Relaxed structures: Im-3m Na(111) on P-3m1 ZrSe2(0001)

3 cells of Na(111) on 7 of ZrSe2(0001), with [1-21] along [5-4-10]; the film is strained by −2.0% and −2.0% in the plane and +1.7% along its normal. The learned potential PET-MAD placed the film on the substrate, for up to three pairs of terminations. DFT then relaxed up to 6 Å on each side of the interface, with the rest of the substrate held and the rest of the film rigid, and the same atoms of each slab alone.

The interface (Na30Se56Zr28), relaxed in r2SCAN+rVV10:
114
Lattice="-1.898 9.862 0 -7.5918 -6.5747 0 0 0 48" pbc="T T F"
Se -7.59 -2.192 6.904
Se -3.795 -2.192 6.904
Se -5.692 1.095 6.904
Se -1.897 1.095 6.904
Se -7.59 4.383 6.904
Se -3.795 4.383 6.904
Se -1.897 7.67 6.904
Zr -5.699 -3.296 8.466
Zr -7.597 -0.009 8.466
Zr -3.801 -0.009 8.466
Zr -5.699 3.279 8.466
Zr -1.903 3.279 8.466
Zr -3.801 6.566 8.466
Zr -1.903 9.853 8.466
Se -7.593 -4.382 10.023
Se -5.695 -1.094 10.023
Se -1.899 -1.095 10.023
Se -7.593 2.193 10.023
Se -3.797 2.193 10.023
Se -5.695 5.48 10.023
Se -1.899 5.48 10.023
Se -7.592 -2.192 13.042
Se -3.796 -2.192 13.042
Se -5.694 1.096 13.042
Se -1.898 1.096 13.042
Se -7.592 4.383 13.042
Se -3.796 4.383 13.042
Se -1.898 7.67 13.042
Zr -5.694 -3.287 14.61
Zr -7.592 0 14.61
Zr -3.796 0 14.61
Zr 0 0 14.61
Zr -5.694 3.287 14.61
Zr -1.898 3.287 14.61
Zr -3.796 6.575 14.61
Se -7.592 -4.383 16.177
Se -5.694 -1.096 16.177
Se -1.898 -1.096 16.177
Se -7.592 2.192 16.177
Se -3.796 2.192 16.177
Se -5.694 5.479 16.177
Se -1.898 5.479 16.177
Se -7.592 -2.192 19.235
Se -3.796 -2.192 19.235
Se -5.694 1.096 19.235
Se -1.898 1.096 19.235
Se -7.592 4.383 19.235
Se -3.796 4.383 19.235
Se -1.898 7.67 19.235
Zr -5.694 -3.287 20.802
Zr -7.592 0 20.802
Zr -3.796 0 20.802
Zr 0 0 20.802
Zr -5.694 3.287 20.802
Zr -1.898 3.287 20.802
Zr -3.796 6.575 20.802
Se -7.592 -4.383 22.37
Se -5.694 -1.096 22.37
Se -1.898 -1.096 22.37
Se -7.592 2.192 22.37
Se -3.796 2.192 22.37
Se -5.694 5.479 22.37
Se -1.898 5.479 22.37
Se -1.892 7.66 25.337
Se -7.6 -2.208 25.352
Se -3.789 -2.184 25.352
Se -5.684 1.086 25.359
Se -1.893 1.09 25.357
Se -7.572 4.367 25.352
Se -3.794 4.368 25.36
Zr -5.695 -3.289 26.868
Zr -7.599 -0.007 26.881
Zr -3.789 0.018 26.911
Zr -9.483 3.278 26.879
Zr -5.687 3.267 26.913
Zr -1.917 3.278 26.909
Zr -3.798 6.578 26.878
Se -7.579 -4.391 28.548
Se -5.703 -1.102 28.548
Se -5.693 5.491 28.548
Se -1.873 -1.095 28.56
Se -7.599 2.17 28.568
Se -3.794 2.193 28.612
Se -1.911 5.495 28.562
Na -7.637 -2.208 30.376
Na -3.776 -2.143 30.372
Na -7.56 4.355 30.38
Na -5.753 1.006 30.498
Na -1.79 1.076 30.481
Na -3.836 4.492 30.488
Na -1.897 7.67 30.556
Na -5.654 -3.225 33.069
Na -3.759 2.218 33.078
Na -1.387 5.143 33.646
Na -2.457 -1.271 33.652
Na -7.412 2.858 33.672
Na -5.954 -0.082 34.921
Na -0.648 1.484 34.883
Na -4.652 5.3 34.919
Na -5.645 -3.244 36.309
Na -3.747 2.235 36.309
Na -1.849 7.714 36.309
Na -3.114 -1.053 37.578
Na -6.91 3.331 37.578
Na -1.216 4.426 37.578
Na -6.278 0.043 38.864
Na -0.584 1.139 38.864
Na -4.38 5.522 38.864
Na -5.648 -3.248 39.862
Na -3.75 2.231 39.862
Na -1.853 7.71 39.862
Na -3.118 -1.064 41.127
Na -6.914 3.319 41.127
Na -1.221 4.415 41.127

The strained slab of Im-3m Na(111) alone (Na30), relaxed in r2SCAN+rVV10:
30
Lattice="-1.898 9.862 0 -7.5918 -6.5747 0 0 0 24" pbc="T T F"
Na -3.103 -0.996 6.627
Na -6.88 3.359 6.608
Na -1.218 4.29 6.621
Na -6.31 0.038 7.911
Na -4.359 5.545 7.927
Na -0.554 1.099 8.049
Na -5.623 -3.235 8.863
Na -3.768 2.232 8.895
Na -1.836 7.679 8.889
Na -3.11 -1.055 10.202
Na -6.911 3.342 10.205
Na -1.199 4.401 10.205
Na -6.283 0.046 11.493
Na -4.373 5.512 11.502
Na -0.577 1.134 11.554
Na -5.64 -3.24 12.573
Na -3.742 2.239 12.573
Na -1.844 7.717 12.573
Na -3.11 -1.049 13.842
Na -6.906 3.334 13.842
Na -1.212 4.43 13.842
Na -6.273 0.047 15.128
Na -0.58 1.142 15.128
Na -4.375 5.525 15.128
Na -5.644 -3.244 16.127
Na -3.746 2.235 16.127
Na -1.848 7.714 16.127
Na -3.114 -1.06 17.392
Na -6.91 3.323 17.392
Na -1.216 4.419 17.392
